Relaxed structures from a DFT study of interstitial C at the Si core of the basal 30° Shockley partial in SiC (P63mc)

They can include metastable forms and reference structures, such as a clean host or a free molecule. Learned potentials proposed many of the starting structures, and made any amorphous part.

The defect in the perfect supercell (C449Si448), relaxed in r2SCAN:
897
Lattice="18.6574 -20.1532 -1.5388 18.6574 20.1532 1.5388 0 0 12.3107" pbc="T T T"
Si 15.943 -15.069 0.023
Si 21.346 -15.113 0
C 15.969 -13.2 0.003
C 21.33 -13.231 0.001
Si 14.201 -12.58 -0.001
Si 19.535 -12.629 -0.024
Si 24.881 -12.597 0.001
C 14.206 -10.691 0
C 19.546 -10.717 -0.003
C 24.879 -10.703 0
Si 10.657 -10.076 0
Si 15.993 -10.083 -0.004
Si 21.319 -10.087 -0.001
Si 26.655 -10.079 0
C 10.66 -8.188 0
C 15.992 -8.192 -0.001
C 21.323 -8.195 0
C 26.654 -8.19 0
Si 7.109 -7.56 0
Si 12.438 -7.556 0.001
Si 17.77 -7.563 -0.001
Si 23.098 -7.563 0
Si 28.43 -7.559 0
C 7.112 -5.666 0
C 12.44 -5.662 0
C 17.77 -5.666 0
C 23.099 -5.667 0
C 28.43 -5.664 0
Si 5.337 -5.044 0
Si 10.665 -5.04 0
Si 15.994 -5.042 0
Si 21.322 -5.043 0
Si 26.652 -5.042 0
Si 31.982 -5.041 0
C 5.34 -3.155 0
C 10.666 -3.152 0
C 15.995 -3.153 0
C 21.322 -3.154 0
C 26.651 -3.153 0
C 31.981 -3.152 0
Si 3.565 -2.53 0
Si 8.891 -2.521 0
Si 14.219 -2.521 0
Si 19.546 -2.523 0
Si 24.873 -2.522 0
Si 30.203 -2.52 0
C 3.57 -0.632 0
C 8.893 -0.626 0
C 14.219 -0.626 0
C 19.545 -0.627 0
C 24.871 -0.627 0
C 30.199 -0.625 0
C 35.55 -0.608 0
Si 5.351 -0.002 0
Si 10.67 -0.002 0
Si 15.995 -0.003 0
Si 21.321 -0.003 0
Si 26.646 -0.003 0
Si 31.974 0.001 0
Si 17.57 -17.505 0.142
C 17.686 -15.648 0.118
C 18.642 -18.257 1.509
Si 20.441 -17.62 1.53
C 20.431 -15.73 1.534
C 13.314 -13.221 1.54
C 23.995 -13.226 1.541
Si 16.877 -12.589 1.539
Si 22.213 -12.597 1.538
C 11.544 -10.698 1.54
C 16.879 -10.697 1.54
C 22.213 -10.703 1.539
Si 13.323 -10.074 1.539
Si 18.66 -10.084 1.534
Si 23.989 -10.08 1.539
C 7.996 -8.19 1.539
C 13.325 -8.186 1.54
C 18.658 -8.193 1.538
C 23.989 -8.191 1.539
C 29.32 -8.189 1.539
Si 9.774 -7.558 1.539
Si 15.105 -7.56 1.538
Si 20.434 -7.562 1.538
Si 25.765 -7.56 1.539
C 9.776 -5.664 1.539
C 15.105 -5.664 1.539
C 20.435 -5.666 1.539
C 25.765 -5.665 1.539
C 31.095 -5.663 1.539
Si 8.001 -5.042 1.539
Si 13.329 -5.04 1.539
Si 18.658 -5.043 1.538
Si 23.987 -5.042 1.538
Si 29.317 -5.041 1.539
C 8.003 -3.153 1.539
C 13.331 -3.152 1.539
C 18.658 -3.153 1.539
C 23.986 -3.153 1.539
C 29.316 -3.152 1.539
Si 6.228 -2.523 1.54
Si 11.555 -2.521 1.539
Si 16.883 -2.522 1.539
Si 22.21 -2.523 1.539
Si 27.538 -2.521 1.539
Si 32.867 -2.52 1.538
C 6.232 -0.628 1.541
C 11.556 -0.626 1.539
C 16.882 -0.627 1.539
C 22.208 -0.627 1.539
C 27.535 -0.627 1.539
C 32.866 -0.627 1.537
Si 8.009 -0.002 1.54
Si 13.333 -0.002 1.539
Si 18.658 -0.003 1.539
Si 23.983 -0.003 1.539
Si 29.309 -0.002 1.539
Si 34.64 0 1.547
C 8.014 1.887 1.542
C 13.334 1.887 1.539
C 18.658 1.886 1.539
C 23.981 1.886 1.539
C 29.301 1.887 1.54
Si 9.788 2.518 1.54
Si 15.109 2.518 1.539
Si 20.433 2.517 1.539
Si 25.756 2.518 1.539
Si 31.072 2.522 1.541
C 4.473 4.412 1.55
C 9.784 4.413 1.54
C 15.108 4.413 1.539
C 20.433 4.412 1.539
C 25.757 4.412 1.539
C 31.08 4.416 1.54
Si 8.008 5.037 1.541
Si 13.332 5.037 1.539
Si 18.657 5.036 1.539
Si 23.982 5.036 1.539
Si 29.305 5.04 1.539
C 8.002 6.926 1.54
C 13.33 6.926 1.539
C 18.657 6.925 1.539
C 23.983 6.925 1.539
C 29.309 6.928 1.54
Si 11.553 7.557 1.539
Si 16.881 7.556 1.539
Si 22.208 7.555 1.539
Si 27.534 7.558 1.539
C 11.552 9.452 1.539
C 16.881 9.451 1.539
C 22.209 9.45 1.539
C 27.537 9.452 1.539
Si 13.328 10.075 1.539
Si 18.657 10.073 1.539
Si 23.987 10.073 1.539
C 13.327 11.964 1.539
C 18.658 11.963 1.539
C 23.989 11.961 1.539
Si 15.104 12.595 1.539
Si 20.435 12.591 1.539
C 15.104 14.49 1.539
C 20.437 14.486 1.539
Si 18.66 15.108 1.539
C 18.665 17.003 1.539
Si 16.878 17.63 1.539
Si 18.721 19.987 1.539
C 15.064 -15.734 1.554
Si 18.651 -15.074 1.573
C 18.661 -13.204 1.552
C 0.926 -0.669 1.572
Si 2.704 -0.019 1.556
C 2.769 1.868 1.598
C 34.557 1.88 1.573
Si 4.515 2.521 1.57
Si 17.764 -17.626 3.084
C 17.763 -15.735 3.093
Si 15.98 -15.111 3.081
Si 21.326 -15.113 3.076
C 15.987 -13.224 3.078
C 21.326 -13.226 3.079
Si 14.209 -12.593 3.078
Si 19.551 -12.583 3.08
Si 24.882 -12.596 3.079
C 14.212 -10.699 3.078
C 19.549 -10.694 3.081
C 24.88 -10.701 3.078
Si 10.658 -10.076 3.078
Si 15.991 -10.076 3.077
Si 21.326 -10.077 3.078
Si 26.656 -10.078 3.078
C 10.661 -8.188 3.078
C 15.992 -8.188 3.078
C 21.325 -8.189 3.078
C 26.655 -8.19 3.078
Si 7.109 -7.56 3.078
Si 12.439 -7.557 3.078
Si 17.77 -7.56 3.076
Si 23.1 -7.559 3.078
Si 28.43 -7.559 3.078
C 7.112 -5.666 3.078
C 12.44 -5.663 3.078
C 17.77 -5.665 3.077
C 23.1 -5.665 3.078
C 28.43 -5.664 3.078
Si 5.337 -5.044 3.078
Si 10.665 -5.04 3.078
Si 15.994 -5.042 3.077
Si 21.323 -5.042 3.077
Si 26.652 -5.041 3.078
Si 31.983 -5.04 3.078
C 5.341 -3.157 3.079
C 10.667 -3.152 3.078
C 15.995 -3.152 3.078
C 21.322 -3.153 3.078
C 26.651 -3.152 3.078
C 31.982 -3.151 3.078
Si 3.567 -2.529 3.084
Si 8.892 -2.522 3.078
Si 14.219 -2.521 3.078
Si 19.546 -2.522 3.078
Si 24.873 -2.522 3.078
Si 30.202 -2.521 3.078
C 3.577 -0.638 3.091
C 8.894 -0.627 3.079
C 14.22 -0.626 3.078
C 19.545 -0.627 3.078
C 24.871 -0.627 3.078
C 30.198 -0.627 3.078
C 35.538 -0.625 3.077
Si -0.002 -0.001 3.073
Si 5.353 -0.006 3.086
Si 10.671 -0.002 3.079
Si 15.995 -0.003 3.078
Si 21.32 -0.003 3.078
Si 26.646 -0.003 3.078
Si 31.971 -0.002 3.079
C 5.375 1.882 3.1
C 10.673 1.887 3.079
C 15.996 1.886 3.078
C 21.319 1.886 3.077
C 26.642 1.886 3.078
C 31.942 1.886 3.09
Si 7.139 2.519 3.089
Si 12.448 2.518 3.078
Si 17.771 2.517 3.078
Si 23.094 2.517 3.077
Si 28.415 2.519 3.079
Si 33.698 2.525 3.106
C 7.125 4.413 3.083
C 12.446 4.413 3.078
C 17.77 4.412 3.078
C 23.095 4.412 3.077
C 28.418 4.414 3.078
Si 5.349 5.04 3.084
Si 10.67 5.037 3.079
Si 15.995 5.037 3.078
Si 21.32 5.036 3.078
Si 26.644 5.037 3.078
Si 31.956 5.045 3.086
C 10.667 6.926 3.078
C 15.994 6.926 3.078
C 21.32 6.925 3.078
C 26.646 6.926 3.078
Si 8.889 7.557 3.078
Si 14.217 7.557 3.078
Si 19.544 7.556 3.078
Si 24.871 7.556 3.078
Si 30.197 7.561 3.079
C 8.887 9.451 3.078
C 14.216 9.452 3.078
C 19.545 9.451 3.078
C 24.873 9.45 3.078
Si 10.663 10.075 3.078
Si 15.992 10.075 3.078
Si 21.322 10.073 3.078
Si 26.651 10.075 3.078
C 15.992 11.964 3.078
C 21.324 11.962 3.078
Si 12.438 12.595 3.078
Si 17.769 12.593 3.078
Si 23.102 12.59 3.078
C 17.77 14.488 3.078
C 23.106 14.484 3.078
Si 15.992 15.112 3.078
Si 21.331 15.102 3.079
C 15.992 17.004 3.077
C 21.338 16.988 3.081
Si 19.564 17.599 3.095
C 18.658 -18.267 4.617
Si 20.438 -17.632 4.617
C 15.089 -15.737 4.617
C 20.436 -15.739 4.617
Si 18.656 -15.109 4.617
C 13.319 -13.225 4.617
C 18.659 -13.221 4.617
C 23.994 -13.228 4.617
Si 16.88 -12.593 4.617
Si 22.216 -12.596 4.617
C 11.546 -10.7 4.617
C 16.88 -10.699 4.617
C 22.215 -10.701 4.617
Si 13.325 -10.077 4.617
Si 18.659 -10.073 4.617
Si 23.991 -10.078 4.617
C 7.996 -8.19 4.617
C 13.326 -8.188 4.617
C 18.657 -8.186 4.617
C 23.99 -8.19 4.617
C 29.32 -8.189 4.617
Si 9.773 -7.558 4.617
Si 15.104 -7.558 4.617
Si 20.435 -7.559 4.617
Si 25.765 -7.559 4.617
C 9.776 -5.664 4.617
C 15.105 -5.664 4.617
C 20.435 -5.664 4.617
C 25.765 -5.664 4.617
C 31.095 -5.663 4.617
Si 8 -5.042 4.617
Si 13.33 -5.04 4.617
Si 18.658 -5.042 4.617
Si 23.987 -5.041 4.617
Si 29.317 -5.04 4.617
C 8.003 -3.154 4.617
C 13.331 -3.152 4.617
C 18.658 -3.153 4.617
C 23.986 -3.153 4.617
C 29.316 -3.152 4.617
Si 6.229 -2.524 4.619
Si 11.556 -2.521 4.617
Si 16.882 -2.522 4.617
Si 22.209 -2.522 4.617
Si 27.538 -2.521 4.617
Si 32.87 -2.519 4.617
C 0.89 -0.621 4.614
C 6.234 -0.63 4.622
C 11.558 -0.627 4.616
C 16.882 -0.627 4.617
C 22.208 -0.627 4.617
C 27.534 -0.627 4.617
C 32.868 -0.623 4.616
Si 2.671 -0.001 4.617
Si 8.011 -0.003 4.62
Si 13.334 -0.002 4.616
Si 18.658 -0.003 4.617
Si 23.983 -0.003 4.617
Si 29.308 -0.002 4.618
Si 34.645 0.002 4.617
C 2.665 1.888 4.613
C 8.018 1.885 4.624
C 13.335 1.887 4.616
C 18.658 1.886 4.617
C 23.98 1.886 4.616
C 29.297 1.887 4.621
C 34.638 1.893 4.618
Si 4.452 2.519 4.618
Si 9.79 2.518 4.62
Si 15.11 2.518 4.616
Si 20.433 2.517 4.617
Si 25.754 2.518 4.616
Si 31.066 2.521 4.624
C 4.449 4.413 4.617
C 9.785 4.413 4.619
C 15.109 4.413 4.617
C 20.433 4.412 4.616
C 25.756 4.412 4.616
C 31.072 4.416 4.622
Si 8.008 5.038 4.619
Si 13.333 5.037 4.617
Si 18.657 5.036 4.617
Si 23.981 5.036 4.616
Si 29.301 5.04 4.619
C 8.003 6.926 4.618
C 13.331 6.926 4.617
C 18.657 6.925 4.617
C 23.983 6.925 4.617
C 29.308 6.928 4.618
Si 11.554 7.557 4.617
Si 16.881 7.556 4.617
Si 22.208 7.556 4.617
Si 27.534 7.558 4.617
C 11.552 9.452 4.617
C 16.881 9.451 4.617
C 22.209 9.45 4.617
C 27.538 9.452 4.617
Si 13.328 10.075 4.617
Si 18.657 10.074 4.617
Si 23.986 10.073 4.617
C 13.328 11.965 4.617
C 18.657 11.963 4.617
C 23.989 11.962 4.617
Si 15.104 12.595 4.617
Si 20.435 12.591 4.617
C 15.104 14.491 4.617
C 20.436 14.486 4.617
Si 18.657 15.105 4.62
C 18.657 16.991 4.623
Si 16.881 17.631 4.617
Si 17.764 -17.626 6.149
C 17.763 -15.735 6.14
Si 15.98 -15.111 6.153
Si 21.326 -15.113 6.157
C 15.987 -13.224 6.155
C 21.326 -13.226 6.154
Si 14.209 -12.593 6.156
Si 19.55 -12.583 6.153
Si 24.882 -12.596 6.155
C 14.212 -10.699 6.156
C 19.549 -10.694 6.153
C 24.88 -10.702 6.155
Si 10.658 -10.077 6.155
Si 15.992 -10.076 6.156
Si 21.326 -10.077 6.155
Si 26.655 -10.078 6.155
C 10.661 -8.188 6.155
C 15.992 -8.188 6.155
C 21.325 -8.189 6.155
C 26.655 -8.19 6.155
Si 7.108 -7.559 6.155
Si 12.439 -7.557 6.155
Si 17.77 -7.56 6.157
Si 23.1 -7.559 6.156
Si 28.43 -7.559 6.156
C 7.11 -5.665 6.155
C 12.441 -5.663 6.155
C 17.77 -5.665 6.156
C 23.1 -5.665 6.155
C 28.43 -5.664 6.155
Si 5.334 -5.042 6.155
Si 10.665 -5.041 6.155
Si 15.994 -5.042 6.156
Si 21.323 -5.042 6.156
Si 26.652 -5.041 6.156
Si 31.983 -5.039 6.155
C 5.335 -3.153 6.155
C 10.668 -3.152 6.155
C 15.995 -3.152 6.156
C 21.322 -3.153 6.155
C 26.651 -3.153 6.155
C 31.982 -3.15 6.155
Si 3.559 -2.521 6.155
Si 8.893 -2.522 6.155
Si 14.219 -2.521 6.155
Si 19.546 -2.522 6.155
Si 24.873 -2.522 6.155
Si 30.203 -2.52 6.155
C 3.559 -0.625 6.155
C 8.898 -0.629 6.155
C 14.22 -0.626 6.155
C 19.545 -0.627 6.155
C 24.87 -0.628 6.155
C 30.201 -0.625 6.155
C 35.536 -0.622 6.155
Si 0.001 -0.002 6.155
Si 5.34 -0.003 6.155
Si 10.673 -0.003 6.155
Si 15.996 -0.003 6.155
Si 21.32 -0.004 6.155
Si 26.645 -0.003 6.155
Si 31.976 0.001 6.155
C 5.338 1.885 6.155
C 10.678 1.886 6.155
C 15.996 1.886 6.155
C 21.319 1.886 6.155
C 26.638 1.886 6.155
C 31.969 1.89 6.155
Si 7.12 2.518 6.155
Si 12.45 2.518 6.155
Si 17.771 2.517 6.155
Si 23.094 2.517 6.155
Si 28.409 2.519 6.155
Si 33.747 2.525 6.155
C 7.116 4.412 6.155
C 12.447 4.413 6.155
C 17.771 4.412 6.155
C 23.095 4.412 6.155
C 28.412 4.414 6.155
Si 5.337 5.037 6.155
Si 10.672 5.038 6.155
Si 15.995 5.037 6.155
Si 21.32 5.036 6.155
Si 26.64 5.038 6.155
Si 31.968 5.041 6.155
C 10.667 6.926 6.155
C 15.994 6.926 6.155
C 21.32 6.925 6.155
C 26.645 6.926 6.155
Si 8.89 7.558 6.155
Si 14.217 7.557 6.155
Si 19.544 7.556 6.155
Si 24.87 7.557 6.155
Si 30.2 7.559 6.155
C 8.888 9.452 6.155
C 14.216 9.452 6.155
C 19.545 9.45 6.155
C 24.873 9.451 6.156
Si 10.663 10.076 6.155
Si 15.992 10.075 6.155
Si 21.322 10.073 6.156
Si 26.65 10.075 6.156
C 15.992 11.964 6.155
C 21.323 11.962 6.156
Si 12.438 12.595 6.155
Si 17.769 12.592 6.157
Si 23.1 12.593 6.155
C 17.768 14.487 6.157
C 23.102 14.488 6.155
Si 15.992 15.113 6.156
Si 21.325 15.11 6.156
C 15.992 17.003 6.155
C 21.325 16.999 6.157
Si 19.549 17.633 6.156
C 18.642 -18.257 7.725
Si 20.441 -17.621 7.703
C 15.064 -15.734 7.68
C 20.431 -15.731 7.699
Si 18.651 -15.074 7.66
C 13.314 -13.221 7.694
C 18.661 -13.204 7.682
C 23.995 -13.226 7.692
Si 16.877 -12.589 7.694
Si 22.213 -12.597 7.695
C 11.544 -10.699 7.694
C 16.879 -10.698 7.693
C 22.213 -10.703 7.694
Si 13.323 -10.074 7.694
Si 18.66 -10.085 7.699
Si 23.989 -10.08 7.694
C 7.996 -8.19 7.694
C 13.325 -8.187 7.694
C 18.658 -8.193 7.696
C 23.989 -8.191 7.694
C 29.32 -8.189 7.694
Si 9.774 -7.558 7.694
Si 15.105 -7.56 7.696
Si 20.434 -7.562 7.695
Si 25.765 -7.56 7.694
C 9.776 -5.664 7.694
C 15.105 -5.665 7.695
C 20.435 -5.666 7.694
C 25.765 -5.665 7.694
C 31.095 -5.663 7.694
Si 8 -5.042 7.694
Si 13.33 -5.041 7.694
Si 18.658 -5.043 7.695
Si 23.987 -5.042 7.695
Si 29.317 -5.041 7.694
C 8.003 -3.154 7.693
C 13.331 -3.152 7.694
C 18.658 -3.153 7.694
C 23.986 -3.153 7.694
C 29.316 -3.152 7.694
Si 6.229 -2.524 7.692
Si 11.556 -2.521 7.694
Si 16.883 -2.522 7.694
Si 22.209 -2.523 7.694
Si 27.538 -2.522 7.694
Si 32.87 -2.519 7.694
C 0.89 -0.621 7.697
C 6.234 -0.63 7.689
C 11.558 -0.627 7.695
C 16.882 -0.627 7.694
C 22.208 -0.628 7.694
C 27.534 -0.627 7.694
C 32.868 -0.623 7.695
Si 2.671 -0.001 7.694
Si 8.011 -0.003 7.691
Si 13.334 -0.002 7.695
Si 18.658 -0.003 7.694
Si 23.983 -0.003 7.694
Si 29.308 -0.002 7.693
Si 34.645 0.002 7.694
C 2.665 1.888 7.698
C 8.018 1.885 7.687
C 13.335 1.886 7.695
C 18.658 1.886 7.694
C 23.98 1.886 7.695
C 29.297 1.887 7.69
C 34.638 1.893 7.693
Si 4.452 2.519 7.693
Si 9.79 2.518 7.691
Si 15.11 2.518 7.694
Si 20.433 2.517 7.694
Si 25.754 2.517 7.695
Si 31.066 2.521 7.687
C 4.449 4.413 7.694
C 9.785 4.413 7.692
C 15.109 4.413 7.694
C 20.433 4.412 7.694
C 25.756 4.412 7.695
C 31.072 4.416 7.689
Si 8.008 5.038 7.691
Si 13.333 5.037 7.694
Si 18.657 5.036 7.694
Si 23.981 5.036 7.694
Si 29.301 5.04 7.692
C 8.003 6.926 7.693
C 13.33 6.926 7.694
C 18.657 6.925 7.694
C 23.983 6.925 7.694
C 29.308 6.928 7.693
Si 11.554 7.557 7.694
Si 16.881 7.556 7.694
Si 22.208 7.556 7.694
Si 27.534 7.558 7.694
C 11.552 9.452 7.694
C 16.88 9.451 7.694
C 22.209 9.45 7.694
C 27.538 9.452 7.694
Si 13.328 10.075 7.694
Si 18.657 10.073 7.694
Si 23.986 10.074 7.694
C 13.327 11.965 7.694
C 18.658 11.962 7.694
C 23.988 11.963 7.694
Si 15.103 12.595 7.694
Si 20.434 12.592 7.694
C 15.103 14.491 7.694
C 20.434 14.488 7.694
Si 18.658 15.112 7.694
C 18.658 17.004 7.694
Si 16.88 17.635 7.694
Si 17.57 -17.506 9.091
C 17.686 -15.649 9.116
Si 15.943 -15.069 9.21
Si 21.346 -15.113 9.234
C 15.969 -13.2 9.23
C 21.33 -13.231 9.232
Si 14.201 -12.58 9.235
Si 24.881 -12.597 9.233
C 14.207 -10.691 9.234
C 19.546 -10.717 9.236
C 24.879 -10.703 9.233
Si 10.657 -10.076 9.233
Si 15.993 -10.083 9.237
Si 21.319 -10.087 9.234
Si 26.655 -10.079 9.233
C 10.66 -8.188 9.233
C 15.992 -8.192 9.234
C 21.323 -8.195 9.233
C 26.654 -8.19 9.233
Si 7.109 -7.56 9.233
Si 12.438 -7.557 9.233
Si 17.77 -7.563 9.235
Si 23.098 -7.563 9.233
Si 28.43 -7.559 9.233
C 7.112 -5.666 9.233
C 12.44 -5.663 9.233
C 17.77 -5.666 9.233
C 23.099 -5.667 9.233
C 28.43 -5.664 9.233
Si 5.337 -5.044 9.232
Si 10.665 -5.04 9.233
Si 15.994 -5.042 9.233
Si 21.322 -5.043 9.233
Si 26.652 -5.042 9.233
Si 31.983 -5.04 9.233
C 5.341 -3.157 9.231
C 10.667 -3.152 9.233
C 15.995 -3.153 9.233
C 21.322 -3.154 9.233
C 26.651 -3.153 9.233
C 31.982 -3.151 9.233
Si 3.567 -2.529 9.227
Si 8.892 -2.521 9.232
Si 14.219 -2.521 9.233
Si 19.546 -2.523 9.233
Si 24.873 -2.522 9.233
Si 30.202 -2.521 9.233
C 3.577 -0.638 9.22
C 8.894 -0.627 9.232
C 14.22 -0.626 9.233
C 19.545 -0.627 9.233
C 24.871 -0.627 9.233
C 30.198 -0.627 9.233
C 35.538 -0.625 9.234
Si -0.002 -0.001 9.238
Si 5.353 -0.006 9.225
Si 10.671 -0.002 9.232
Si 15.995 -0.003 9.233
Si 21.32 -0.004 9.233
Si 26.646 -0.003 9.233
Si 31.971 -0.002 9.232
C 5.375 1.882 9.211
C 10.673 1.887 9.232
C 15.996 1.886 9.233
C 21.319 1.886 9.233
C 26.642 1.886 9.233
C 31.942 1.886 9.221
Si 7.139 2.519 9.222
Si 12.448 2.518 9.233
Si 17.771 2.517 9.233
Si 23.094 2.517 9.233
Si 28.415 2.519 9.232
Si 33.698 2.525 9.205
C 7.125 4.413 9.228
C 12.446 4.413 9.233
C 17.77 4.412 9.233
C 23.095 4.412 9.233
C 28.418 4.414 9.233
Si 5.349 5.04 9.227
Si 10.67 5.037 9.232
Si 15.995 5.037 9.233
Si 21.32 5.036 9.233
Si 26.644 5.037 9.233
Si 31.956 5.045 9.225
C 10.667 6.926 9.233
C 15.994 6.926 9.233
C 21.32 6.925 9.233
C 26.646 6.926 9.233
Si 8.889 7.557 9.233
Si 14.217 7.557 9.233
Si 19.544 7.556 9.233
Si 24.871 7.556 9.233
Si 30.197 7.561 9.232
C 8.887 9.451 9.233
C 14.216 9.452 9.233
C 19.545 9.45 9.233
C 24.873 9.451 9.233
Si 10.663 10.075 9.233
Si 15.992 10.075 9.233
Si 21.322 10.073 9.233
Si 26.651 10.075 9.233
C 15.992 11.964 9.233
C 21.323 11.962 9.233
Si 12.438 12.595 9.233
Si 17.768 12.592 9.232
Si 23.1 12.593 9.233
C 17.768 14.486 9.231
C 23.102 14.488 9.233
Si 15.992 15.113 9.233
Si 21.325 15.11 9.232
C 15.991 17.003 9.233
C 21.325 16.999 9.232
Si 19.549 17.633 9.232
Si 19.535 -12.63 9.257
C 0.926 -0.669 10.739
C 2.769 1.868 10.713
C 34.557 1.879 10.738
Si 4.515 2.521 10.741
C 19.136 -18.533 10.771
Si 20.735 -17.653 10.772
C 18.302 -17.453 10.773
C 20.531 -15.784 10.772
C 15.093 -15.725 10.772
Si 18.642 -15.43 10.772
C 18.659 -13.316 10.772
C 13.313 -13.221 10.772
C 23.996 -13.229 10.772
Si 16.904 -12.626 10.772
Si 22.214 -12.602 10.772
C 11.543 -10.699 10.772
C 16.884 -10.714 10.772
C 22.214 -10.706 10.772
Si 13.321 -10.071 10.772
Si 18.659 -10.089 10.772
Si 23.988 -10.081 10.772
C 7.996 -8.19 10.772
C 13.324 -8.184 10.772
C 18.658 -8.195 10.772
C 23.989 -8.192 10.772
C 29.32 -8.189 10.772
Si 9.774 -7.558 10.772
Si 15.104 -7.559 10.772
Si 20.434 -7.564 10.772
Si 25.764 -7.56 10.772
C 9.776 -5.664 10.772
C 15.105 -5.664 10.772
C 20.435 -5.667 10.772
C 25.764 -5.665 10.772
C 31.095 -5.664 10.772
Si 8.001 -5.042 10.772
Si 13.329 -5.041 10.772
Si 18.658 -5.043 10.772
Si 23.987 -5.043 10.772
Si 29.317 -5.041 10.772
C 8.003 -3.153 10.772
C 13.331 -3.152 10.772
C 18.658 -3.154 10.772
C 23.986 -3.154 10.772
C 29.316 -3.152 10.772
Si 6.228 -2.523 10.771
Si 11.555 -2.521 10.772
Si 16.883 -2.522 10.772
Si 22.21 -2.523 10.772
Si 27.538 -2.522 10.772
Si 32.867 -2.52 10.772
C 6.232 -0.628 10.77
C 11.556 -0.626 10.772
C 16.882 -0.627 10.772
C 22.208 -0.628 10.772
C 27.535 -0.627 10.772
C 32.866 -0.627 10.773
Si 2.704 -0.019 10.755
Si 8.009 -0.002 10.771
Si 13.333 -0.002 10.772
Si 18.658 -0.003 10.772
Si 23.983 -0.003 10.772
Si 29.309 -0.002 10.772
Si 34.64 0 10.764
C 8.014 1.887 10.769
C 13.334 1.887 10.772
C 18.658 1.886 10.772
C 23.981 1.886 10.772
C 29.301 1.887 10.771
Si 9.788 2.518 10.771
Si 15.109 2.518 10.772
Si 20.433 2.517 10.772
Si 25.756 2.518 10.772
Si 31.072 2.522 10.77
C 4.473 4.412 10.761
C 9.784 4.413 10.771
C 15.108 4.413 10.772
C 20.433 4.412 10.772
C 25.757 4.412 10.772
C 31.08 4.416 10.771
Si 8.008 5.037 10.77
Si 13.332 5.037 10.772
Si 18.657 5.036 10.772
Si 23.982 5.036 10.772
Si 29.305 5.04 10.772
C 8.002 6.926 10.771
C 13.33 6.926 10.772
C 18.657 6.925 10.772
C 23.983 6.925 10.772
C 29.309 6.928 10.771
Si 11.553 7.557 10.772
Si 16.881 7.556 10.772
Si 22.208 7.556 10.772
Si 27.534 7.558 10.772
C 11.552 9.452 10.772
C 16.881 9.451 10.772
C 22.209 9.45 10.772
C 27.537 9.452 10.772
Si 13.328 10.075 10.772
Si 18.657 10.074 10.772
Si 23.986 10.073 10.771
C 13.328 11.964 10.772
C 18.657 11.963 10.772
C 23.989 11.962 10.771
Si 15.104 12.595 10.772
Si 20.435 12.591 10.771
C 15.104 14.491 10.772
C 20.436 14.486 10.771
Si 18.657 15.104 10.768
C 18.657 16.991 10.766
Si 16.881 17.631 10.771
C 5.362 1.887 12.311
C 10.673 1.887 12.311
C 15.995 1.886 12.311
C 21.32 1.886 12.311
C 26.642 1.886 12.311
C 31.958 1.891 12.311
Si 7.134 2.519 12.311
Si 12.447 2.518 12.311
Si 17.77 2.517 12.311
Si 23.095 2.517 12.311
Si 28.416 2.519 12.311
Si 33.726 2.532 12.311
C 7.125 4.412 12.311
C 12.446 4.413 12.311
C 17.77 4.412 12.311
C 23.095 4.412 12.311
C 28.419 4.414 12.311
Si 5.348 5.036 12.311
Si 10.67 5.037 12.311
Si 15.995 5.036 12.311
Si 21.32 5.036 12.311
Si 26.644 5.037 12.311
Si 31.968 5.044 12.311
C 10.666 6.926 12.311
C 15.993 6.926 12.311
C 21.32 6.925 12.311
C 26.646 6.926 12.311
Si 8.889 7.556 12.311
Si 14.217 7.557 12.311
Si 19.544 7.556 12.311
Si 24.871 7.556 12.311
Si 30.197 7.56 12.311
C 8.887 9.451 12.311
C 14.216 9.452 12.311
C 19.545 9.451 12.311
C 24.874 9.45 12.31
Si 10.663 10.075 12.311
Si 15.992 10.075 12.311
Si 21.322 10.073 12.311
Si 26.651 10.075 12.311
C 15.992 11.964 12.311
C 21.324 11.962 12.31
Si 12.438 12.595 12.311
Si 17.769 12.593 12.311
Si 23.102 12.59 12.311
C 17.77 14.488 12.311
C 23.106 14.484 12.31
Si 15.992 15.112 12.311
Si 21.331 15.102 12.31
C 15.992 17.004 12.311
C 21.338 16.988 12.308
Si 19.564 17.599 12.293
